Relaxed point defects in WSr3O6 (R-3)

Each is one defect in a periodic cell, named by the atoms that it adds and removes. Nearby atoms may have rearranged, and its site needn't be the most stable one. Unless it was free, the lattice is the bulk crystal's, which may come from another functional.

W in place of one O atom (O35Sr18W7, charge +5, atomic moments summing to 0.9 μB), loosely relaxed in r2SCAN:
60
Lattice="4.9137 -8.5109 0 -4.9137 -8.5109 0 0 0 -11.4803" pbc="T T T"
O -0.959 -12.458 -10.783
O 1.713 -11.516 -10.693
O -0.559 -9.78 -10.662
O -3.673 -7.371 -10.56
O 0.605 -1.404 -10.352
Sr 1.018 -7.992 -10.056
Sr -2.277 -5.342 -10.082
Sr 1.661 -3.669 -10.01
Sr -0.651 -14.547 -9.721
W 0.097 -11.283 -9.664
Sr 3.432 -10.589 -9.079
Sr -2.327 -8.842 -9.109
O 3.315 -8.16 -8.983
O -0.379 -4.339 -8.871
O 0.713 -12.863 -8.664
O -0.765 -6.949 -8.748
O 1.057 -10.063 -8.569
O -1.486 -11.107 -8.514
O 1.916 -6.032 -8.436
W 0.007 -5.649 -7.604
W 2.83 -7.498 -7.365
O 3.656 -9.516 -6.787
O -3.405 -8.756 -6.834
O -1.519 -5.581 -6.552
O 0.89 -7.097 -6.456
O 0.798 -4.301 -6.512
Sr 0.716 -13.648 -6.361
Sr -2.425 -11.073 -6.32
Sr 1.161 -9.674 -6.253
W -4.832 -8.561 -5.706
O 3.253 -7.587 -5.39
Sr -1.458 -7.656 -5.217
Sr -1.13 -3.451 -5.242
O -1.053 -12.627 -4.999
O 1.412 -11.711 -5.047
O -0.769 -9.959 -4.904
O -4.007 -7.196 -4.766
Sr 1.971 -5.565 -4.832
O 0.325 -1.493 -4.628
W -0.088 -11.448 -3.817
O -0.438 -4.352 -3.114
O -0.945 -7.006 -2.98
O 0.974 -10.17 -2.824
O 0.549 -12.848 -2.687
O -1.601 -11.246 -2.676
O 1.73 -6.025 -2.656
Sr -3.279 -6.464 -2.476
Sr 0.922 -2.487 -2.386
Sr 2.419 -8.243 -2.297
W 0.006 -5.75 -1.795
Sr 2.439 -11.7 -1.493
Sr -0.9 -9.143 -1.519
O -3.369 -8.738 -1.462
Sr -1.501 -13.339 -1.429
O 3.994 -9.772 -1.066
O -1.65 -5.454 -0.909
O 0.54 -7.28 -0.79
O 0.908 -4.42 -0.751
O 4.036 -7.198 -0.578
W -4.621 -8.616 -0.169

W in place of one O atom (O35Sr18W7, charge +7, atomic moments summing to 0.9 μB), loosely relaxed in r2SCAN:
60
Lattice="4.9137 -8.5109 0 -4.9137 -8.5109 0 0 0 -11.4803" pbc="T T T"
W -4.665 -8.511 -11.423
O 1.568 -11.463 -10.694
O -1.01 -12.45 -10.606
O -0.633 -9.698 -10.606
Sr 0.916 -7.727 -10.36
O -3.815 -7.252 -10.274
Sr -2.339 -5.311 -10.064
Sr 1.553 -3.619 -10.056
O 0.74 -1.336 -10.146
W -0.012 -11.208 -9.736
Sr 3.421 -10.546 -9.458
O 3.37 -8.111 -9.381
Sr -0.671 -14.427 -9.217
Sr -2.353 -8.729 -8.892
O -0.8 -6.861 -8.826
O -0.436 -4.207 -8.752
O 1.36 -9.434 -8.621
O 1.761 -6.116 -8.625
O 0.825 -12.503 -8.419
O -1.219 -10.852 -8.272
W 2.442 -7.998 -7.75
W 0.065 -5.609 -7.706
O 4.007 -7.074 -6.862
Sr 0.869 -10.602 -6.659
O 3.346 -9.448 -6.643
O 1.068 -7.397 -6.594
O -1.37 -5.707 -6.517
O 1.023 -4.54 -6.476
O -3.374 -8.326 -6.43
Sr 0.995 -13.866 -6.216
Sr -2.466 -11.07 -6.066
W 4.823 -8.58 -5.694
Sr -0.969 -7.741 -5.193
Sr -1 -3.651 -5.185
O -0.851 -12.628 -5.106
Sr 2.527 -5.899 -5.091
O -0.586 -10.034 -4.894
O 1.59 -11.919 -4.799
O 0.322 -1.615 -4.815
O -0.328 -16.005 -4.285
W 0.009 -11.496 -3.731
O -1.143 -6.916 -3.025
O 1.578 -5.921 -2.961
O -0.602 -4.19 -2.935
O -1.634 -11.283 -2.752
O 0.984 -10.203 -2.735
O 0.483 -12.888 -2.533
Sr 2.516 -8.22 -2.3
Sr -3.431 -6.533 -2.334
Sr 0.903 -2.436 -2.314
W -0.055 -5.731 -1.926
Sr -0.951 -9.139 -1.582
Sr 2.453 -11.736 -1.491
Sr -1.621 -13.386 -1.423
O -3.402 -8.771 -1.201
O 0.597 -7.34 -1.103
O -1.635 -5.536 -0.841
O -0.689 -15.603 -0.744
O 0.914 -4.51 -0.735
O 3.857 -9.72 -0.614

W in place of one O atom (O35Sr18W7, charge -1, atomic moments summing to 0.8 μB), loosely relaxed in r2SCAN:
60
Lattice="4.9137 -8.5109 0 -4.9137 -8.5109 0 0 0 -11.4803" pbc="T T T"
O -0.515 -9.876 -10.706
O -0.994 -12.565 -10.634
O 1.677 -11.571 -10.516
O 0.619 -1.356 -10.358
O 3.41 -8.084 -10.287
Sr 0.896 -7.86 -10.059
Sr 1.505 -3.621 -10.022
W 0.015 -11.287 -9.561
Sr -2.362 -5.142 -9.573
Sr 3.435 -10.296 -9.209
Sr -0.934 -14.608 -9.126
Sr -2.379 -8.843 -9.139
O 1.593 -5.809 -8.735
O -0.868 -6.903 -8.579
O -0.452 -4.078 -8.615
O -1.589 -11.1 -8.486
O 0.967 -9.959 -8.507
O 0.591 -12.797 -8.438
W 0.101 -5.624 -7.548
O -0.67 -15.577 -6.903
O -3.328 -8.831 -6.902
O 3.882 -9.851 -6.842
O -1.546 -5.402 -6.492
O 0.658 -7.098 -6.384
O 1.007 -4.44 -6.311
Sr 0.933 -13.634 -6.244
Sr -2.453 -11.01 -6.176
Sr 1.516 -9.398 -6.207
W -0.01 -0.055 -5.87
Sr -1.477 -7.6 -5.273
Sr 2.513 -6.048 -5.228
Sr -0.941 -3.382 -5.205
O -0.939 -12.62 -5.033
O 1.538 -11.586 -5.006
O -3.859 -7.205 -4.969
O -0.59 -9.886 -4.923
O 3.369 -8.304 -4.687
O 0.617 -1.472 -4.679
W -0.011 -11.408 -3.855
O 1.514 -5.94 -3.005
O -0.73 -4.235 -2.874
O -1.588 -11.228 -2.752
O -1.223 -6.972 -2.815
Sr -3.814 -6.625 -2.786
O 0.532 -12.857 -2.721
O 0.992 -10.254 -2.7
Sr 2.442 -8.323 -2.403
Sr 0.836 -2.336 -2.311
W -0.008 -5.753 -1.877
Sr -0.838 -9.21 -1.546
O -0.765 -15.627 -1.367
Sr -1.566 -13.351 -1.403
Sr 2.418 -11.815 -1.343
O -3.252 -8.787 -1.28
O 3.895 -9.848 -1.151
O 0.646 -7.307 -0.918
O 0.959 -4.456 -0.794
O -1.598 -5.573 -0.473
W -2.712 -7.225 -0.243
W 0.021 -16.86 -0.023

W in place of one Sr atom (O36Sr17W7, charge +4), loosely relaxed in r2SCAN:
60
Lattice="4.9137 -8.5109 0 -4.9137 -8.5109 0 0 0 -11.4803" pbc="T T T"
W 0.001 -16.919 -11.473
O -0.59 -10.068 -10.705
O 1.601 -11.665 -10.567
O -1.01 -13.098 -10.492
O 0.585 -1.285 -10.264
O 0.721 -15.512 -10.136
Sr 1.015 -7.895 -10.076
O 3.434 -7.88 -10.108
Sr -2.401 -5.361 -10.105
Sr 1.569 -3.735 -10.023
W 0.036 -11.364 -9.533
W -0.9 -14.664 -9.229
Sr 3.467 -10.441 -9.089
Sr -2.469 -8.796 -9.068
O 2.193 -5.905 -8.994
O -0.839 -6.884 -8.858
O -0.511 -4.272 -8.823
O 0.409 -13.174 -8.613
O -1.588 -11.166 -8.547
O 1.006 -10.282 -8.413
O -0.659 -15.227 -7.534
W -0.19 -5.648 -7.544
O 3.97 -9.83 -6.752
O -3.341 -8.816 -6.776
O 0.584 -7.105 -6.631
O 0.911 -4.462 -6.586
O -1.655 -5.476 -6.515
Sr 0.814 -13.609 -6.257
Sr -2.385 -11.09 -6.244
Sr 1.529 -9.405 -6.145
W 0.087 -0.23 -5.594
Sr 2.421 -5.97 -5.312
Sr -1.523 -7.697 -5.248
Sr -0.984 -3.444 -5.148
O 1.533 -11.594 -4.984
O -0.606 -9.914 -4.998
O -0.987 -12.6 -4.944
O 3.346 -8.193 -4.824
O -4.006 -7.2 -4.836
O 0.618 -1.55 -4.491
W -0.013 -11.349 -3.824
O -0.995 -6.92 -3.024
O 1.575 -5.865 -3.019
O -0.604 -4.086 -2.896
O 0.989 -10.084 -2.755
O 0.576 -12.772 -2.677
O -1.56 -11.098 -2.687
Sr -3.393 -6.496 -2.457
Sr 2.443 -8.12 -2.43
Sr 0.955 -2.336 -2.154
W -0.007 -5.662 -1.912
Sr -1.535 -13.307 -1.473
Sr -0.896 -9.019 -1.516
Sr 2.405 -11.676 -1.443
O -0.568 -15.555 -1.16
O 3.816 -9.628 -0.851
O -3.333 -8.581 -0.944
O 0.63 -7.176 -0.866
O -1.637 -5.482 -0.896
O 0.994 -4.41 -0.807

W in place of one Sr atom (O36Sr17W7, charge +3, atomic moments summing to 0.9 μB), loosely relaxed in r2SCAN:
60
Lattice="4.9137 -8.5109 0 -4.9137 -8.5109 0 0 0 -11.4803" pbc="T T T"
W -0.002 -16.907 -11.462
O -0.614 -10.064 -10.711
O -1.181 -13.356 -10.495
O 1.591 -11.618 -10.543
O 0.572 -1.294 -10.277
O 0.666 -15.544 -10.087
Sr 0.938 -7.903 -10.104
O 3.339 -7.926 -10.117
Sr -2.448 -5.343 -10.028
Sr 1.573 -3.735 -10.019
W 0.082 -11.268 -9.432
W -1.027 -14.763 -9.226
Sr 3.484 -10.429 -9.083
Sr -2.486 -8.784 -9.082
O -0.869 -6.902 -8.879
O 1.818 -5.894 -8.793
O -0.5 -4.236 -8.849
O 0.352 -12.969 -8.59
O -1.606 -11.102 -8.558
O 1.021 -10.087 -8.42
W 0.05 -5.677 -7.68
O -0.739 -15.203 -7.482
O -3.324 -8.813 -6.775
O 3.989 -9.818 -6.747
O 0.634 -7.137 -6.592
O -1.512 -5.481 -6.625
O 0.975 -4.442 -6.545
Sr 0.9 -13.64 -6.315
Sr -2.352 -11.092 -6.245
Sr 1.577 -9.385 -6.091
W 0.114 -0.238 -5.583
Sr -1.465 -7.63 -5.328
Sr 2.482 -5.982 -5.341
Sr -0.931 -3.528 -5.215
O -0.925 -12.613 -4.973
O 1.564 -11.611 -4.988
O -0.578 -9.91 -4.984
O 3.385 -8.217 -4.773
O -3.984 -7.197 -4.839
O 0.656 -1.572 -4.504
W 0.014 -11.367 -3.839
O -1.009 -6.902 -3.044
O 1.577 -5.861 -3.023
O -0.623 -4.089 -2.902
O 1.006 -10.098 -2.753
O 0.585 -12.781 -2.665
O -1.555 -11.121 -2.711
Sr -3.383 -6.503 -2.458
Sr 2.438 -8.123 -2.417
Sr 0.944 -2.331 -2.16
W -0.018 -5.66 -1.923
Sr -1.545 -13.318 -1.478
Sr -0.903 -9.044 -1.533
Sr 2.408 -11.683 -1.423
O -0.567 -15.558 -1.165
O 3.82 -9.633 -0.865
O -3.33 -8.582 -0.945
O 0.615 -7.19 -0.902
O -1.629 -5.488 -0.86
O 0.986 -4.403 -0.824

One O vacancy (O95Sr48W16, charge +2), relaxed in r2SCAN:
159
Lattice="9.8275 5.6739 7.6535 -9.8275 5.6739 7.6535 0 -11.3478 7.6535" pbc="T T T"
O -0.95 -1.207 4.71
O 1.515 -0.252 4.705
O 0.956 -4.434 4.99
O -4.287 1.413 4.986
O 3.364 3.08 4.961
Sr 0.988 3.55 5.237
Sr 2.549 -2.586 5.253
Sr -3.428 -0.883 5.275
W 0.09 -0.241 5.943
Sr 3.441 0.925 6.173
Sr -0.951 -3.536 6.268
Sr -2.606 2.647 6.322
O -3.341 -3.046 6.505
O 4.293 -1.385 6.521
O -0.942 4.439 6.469
O -1.562 0.395 6.638
O 0.877 1.363 6.602
O 0.628 -1.587 7.006
W 4.916 -2.838 7.665
O -1.013 -6.875 8.398
O 1.61 -5.909 8.542
O -5.875 1.561 8.497
O 3.904 1.566 8.466
O 6.517 2.622 8.493
O -5.523 4.331 8.498
O 4.302 4.348 8.504
O -0.572 -4.137 8.562
O -3.277 2.645 8.554
O 0.987 -10.147 8.81
O -4.314 -4.274 8.776
O 3.358 -2.634 8.8
O -3.93 -1.576 8.751
O 5.875 -1.592 8.777
O -9.23 4.197 8.803
O 0.578 4.22 8.772
O 8.278 5.84 8.804
O -1.562 5.883 8.767
Sr 2.488 -8.196 9.117
Sr -3.418 -6.534 9.092
Sr 7.381 0.342 9.118
Sr -2.458 0.367 9.109
Sr -8.295 1.937 9.093
Sr 1.519 1.972 9.074
Sr -3.99 6.219 9.116
Sr 5.845 6.207 9.125
Sr 0.969 -2.377 9.361
Sr -0.977 -8.954 9.63
W -0.005 -5.68 9.575
W -4.916 2.842 9.592
W 4.906 2.838 9.557
Sr 3.429 -4.805 10.04
Sr -2.483 -3.154 10.025
Sr -5.827 -0.546 10.025
Sr 3.979 -0.53 10.004
Sr 8.29 3.694 10.01
Sr -7.357 5.315 10.008
Sr 2.451 5.335 10.014
Sr -1.514 3.744 10.06
O 4.333 -7.064 10.341
O -0.981 -1.207 10.32
O 1.55 -0.175 10.312
O -0.588 1.475 10.31
O 9.257 1.46 10.349
O -3.315 -8.727 10.371
O -8.257 -0.208 10.354
O -5.878 7.26 10.381
O 3.972 7.274 10.363
O 0.512 -7.291 10.586
O -1.617 -5.467 10.615
O -4.293 1.338 10.646
O 5.516 1.337 10.616
O -6.533 3.049 10.636
O 3.288 3.045 10.612
O 5.904 4.111 10.644
O 1.005 -4.496 10.722
O -3.944 4.129 10.661
W -4.905 -8.499 11.479
W -9.81 -0.003 11.467
W -0.004 0.036 11.464
O -5.906 -4.112 12.324
O 3.924 -4.125 12.339
O 6.514 -3.058 12.306
O -3.306 -3.039 12.321
O -5.535 -1.33 12.336
O 4.287 -1.339 12.314
O -0.993 4.387 12.343
O 1.609 5.46 12.317
O -0.614 7.17 12.318
O 0.6 -1.46 12.541
O 5.894 -7.266 12.608
O -3.961 -7.231 12.611
O -9.229 -1.448 12.61
O -1.547 0.233 12.595
O 8.262 0.219 12.588
O 0.958 1.246 12.602
O -4.316 7.068 12.626
O 3.376 8.731 12.61
Sr -2.452 -5.297 12.924
Sr 7.389 -5.319 12.946
Sr -8.308 -3.718 12.95
Sr 5.823 0.547 12.917
Sr 2.457 3.187 12.93
Sr 0.94 9.038 12.92
Sr 1.554 -3.707 13.002
Sr -3.978 0.532 12.956
Sr -3.383 4.796 12.967
W -4.912 -2.832 13.397
W 4.917 -2.828 13.39
W 0.006 5.676 13.397
Sr -5.848 -6.191 13.839
Sr -1.513 -1.939 13.832
Sr 8.278 -1.948 13.76
Sr 2.448 -0.338 13.839
Sr 3.388 6.561 13.838
Sr -2.445 8.164 13.843
Sr 4.022 -6.197 13.86
Sr -7.372 -0.363 13.87
Sr -0.929 2.306 13.858
O -8.277 -5.898 14.173
O 1.577 -5.88 14.183
O -0.586 -4.215 14.173
O -5.873 1.582 14.183
O 3.955 1.607 14.167
O -3.368 2.626 14.179
O 4.327 4.295 14.154
O -0.95 10.107 14.166
O 9.232 -4.196 14.263
O 5.912 -1.536 14.442
O -4.293 -4.335 14.461
O 5.551 -4.316 14.473
O -6.52 -2.628 14.472
O 3.318 -2.607 14.473
O -3.916 -1.554 14.465
O 0.628 4.179 14.465
O -1.596 5.898 14.473
O 1 6.966 14.454
W -0.008 -5.662 15.312
W 4.912 2.843 15.294
W 0.016 11.302 15.309
O -0.98 -1.28 16.144
O 1.619 -0.211 16.151
O -0.608 1.502 16.152
O 0.963 -4.435 16.427
O -4.317 1.384 16.439
O 3.376 3.065 16.433
Sr 2.468 -2.485 16.774
Sr -3.371 -0.883 16.762
Sr 0.94 3.373 16.767
W 0.009 0.002 17.22
Sr -0.925 -3.369 17.668
Sr 3.391 0.893 17.674
Sr -2.451 2.49 17.66
O -3.356 -3.056 18.001
O 4.341 -1.385 17.993
O -0.95 4.437 18.004
O 0.624 -1.505 18.283
O -1.597 0.217 18.292
O 0.998 1.284 18.295
W -4.891 -2.825 19.133

One Sr vacancy (O96Sr47W16, charge -2), relaxed in r2SCAN:
159
Lattice="9.8275 5.6739 7.6535 -9.8275 5.6739 7.6535 0 -11.3478 7.6535" pbc="T T T"
W 0.007 -5.659 3.837
W -4.914 2.849 3.847
O -0.983 -1.323 4.714
O 1.616 -0.202 4.682
O -0.643 1.445 4.759
O 3.314 3.075 4.949
O 0.977 -4.425 4.959
O -4.345 1.375 4.995
Sr 0.837 3.359 5.155
Sr 2.453 -2.463 5.309
Sr -3.371 -0.876 5.316
W -0.009 0.012 5.752
Sr 3.366 0.911 6.199
Sr -2.465 2.474 6.163
Sr -0.902 -3.375 6.251
O -3.352 -3.047 6.538
O 4.333 -1.348 6.531
O -0.977 4.433 6.524
O 0.661 -1.514 6.819
O 1.003 1.283 6.846
O -1.61 0.179 6.871
W -4.895 -2.838 7.677
W 4.921 -2.8 7.667
O -0.928 -6.645 8.359
O 1.651 -5.77 8.478
O -5.904 1.564 8.507
O 3.938 1.587 8.51
O -3.313 2.633 8.505
O 6.535 2.635 8.51
O -5.539 4.352 8.514
O 4.329 4.377 8.521
O 1.047 -10.158 8.639
O -0.618 -3.963 8.573
O 8.256 5.788 8.648
O -9.227 4.205 8.748
O -4.303 -4.295 8.796
O 3.39 -2.566 8.803
O -3.947 -1.582 8.804
O 5.902 -1.567 8.799
O 0.587 4.245 8.804
O -1.569 5.905 8.773
Sr 2.292 -8.131 9.146
Sr 0.95 -2.202 9.129
Sr -2.449 0.37 9.139
Sr 7.39 0.376 9.127
Sr -8.305 1.97 9.109
Sr 1.532 1.986 9.119
Sr -4.014 6.238 9.125
Sr -3.264 -6.616 9.202
Sr 5.946 6.296 9.166
W 0.018 -5.563 9.564
W -4.921 2.857 9.574
W 4.94 2.875 9.581
Sr 3.375 -4.753 10.019
Sr -2.444 -3.143 10.037
Sr -5.839 -0.527 10.03
Sr 4.007 -0.5 10.042
Sr -1.531 3.749 10.019
Sr 8.349 3.769 10.038
Sr -7.43 5.35 10.018
Sr 2.47 5.356 10.022
O 4.287 -7.043 10.329
O -8.265 -0.204 10.344
O -5.927 7.302 10.335
O -3.417 -8.702 10.418
O -0.964 -1.178 10.394
O 1.575 -0.148 10.402
O -0.58 1.5 10.376
O 9.25 1.472 10.354
O 3.928 7.285 10.367
O 0.693 -6.933 10.65
O 1.044 -4.213 10.612
O -6.526 3.067 10.644
O -3.922 4.139 10.644
O -1.588 -5.382 10.659
O -4.303 1.354 10.654
O 5.541 1.362 10.661
O 3.322 3.083 10.651
O 5.933 4.141 10.654
W 4.863 -8.486 11.464
W 0.005 0.045 11.514
O -5.897 -4.087 12.327
O 3.929 -4.11 12.347
O 6.519 -3.038 12.338
O -5.527 -1.308 12.337
O 4.314 -1.314 12.346
O -1.002 4.388 12.335
O 1.601 5.457 12.324
O -0.63 7.158 12.304
O -3.305 -3.03 12.352
O 5.834 -7.253 12.605
O -9.226 -1.444 12.609
O 0.592 -1.417 12.64
O 8.283 0.219 12.615
O -1.553 0.259 12.649
O -4.354 7.079 12.598
O -3.972 -7.257 12.665
O 0.964 1.278 12.664
O 3.338 8.727 12.653
Sr 1.516 -3.708 12.924
Sr -3.396 4.823 12.946
Sr 0.92 9.062 12.928
Sr -2.471 -5.323 12.951
Sr 7.376 -5.337 12.956
Sr -8.302 -3.733 12.955
Sr 5.863 0.542 12.978
Sr -3.985 0.567 12.963
Sr 2.476 3.198 12.958
W -4.924 -2.816 13.417
W 4.922 -2.83 13.421
W -0.006 5.685 13.393
Sr -1.528 -1.936 13.844
Sr 3.386 6.571 13.849
Sr -2.465 8.202 13.835
Sr -5.882 -6.212 13.857
Sr 3.969 -6.205 13.866
Sr 8.325 -1.963 13.878
Sr -7.371 -0.321 13.86
Sr 2.462 -0.329 13.853
Sr -0.933 2.329 13.868
O -8.287 -5.914 14.069
O 1.53 -5.909 14.149
O 9.233 -4.214 14.109
O -0.956 10.092 14.077
O -0.596 -4.211 14.172
O -5.871 1.633 14.191
O 3.956 1.607 14.191
O -3.355 2.658 14.177
O 4.332 4.297 14.198
O -4.311 -4.316 14.478
O 5.524 -4.326 14.488
O -6.519 -2.59 14.487
O 3.299 -2.603 14.469
O 5.917 -1.562 14.505
O -3.918 -1.522 14.474
O 0.616 4.186 14.474
O -1.615 5.908 14.464
O 0.979 6.956 14.463
W 0 -5.676 15.292
W 9.813 -5.644 15.293
O -1.01 -1.263 16.145
O 1.604 -0.204 16.148
O -0.618 1.523 16.161
O 0.966 -4.425 16.42
O -4.31 1.413 16.446
O 3.37 3.055 16.464
Sr 2.474 -2.481 16.78
Sr -3.41 -0.867 16.778
Sr 0.94 3.386 16.781
W -0.003 0.011 17.223
Sr -0.942 -3.369 17.652
Sr 3.409 0.883 17.679
Sr -2.455 2.513 17.69
O -3.385 -3.035 17.997
O 4.312 -1.356 18.032
O -0.956 4.452 17.996
O 0.605 -1.501 18.264
O -1.61 0.229 18.29
O 0.996 1.287 18.289
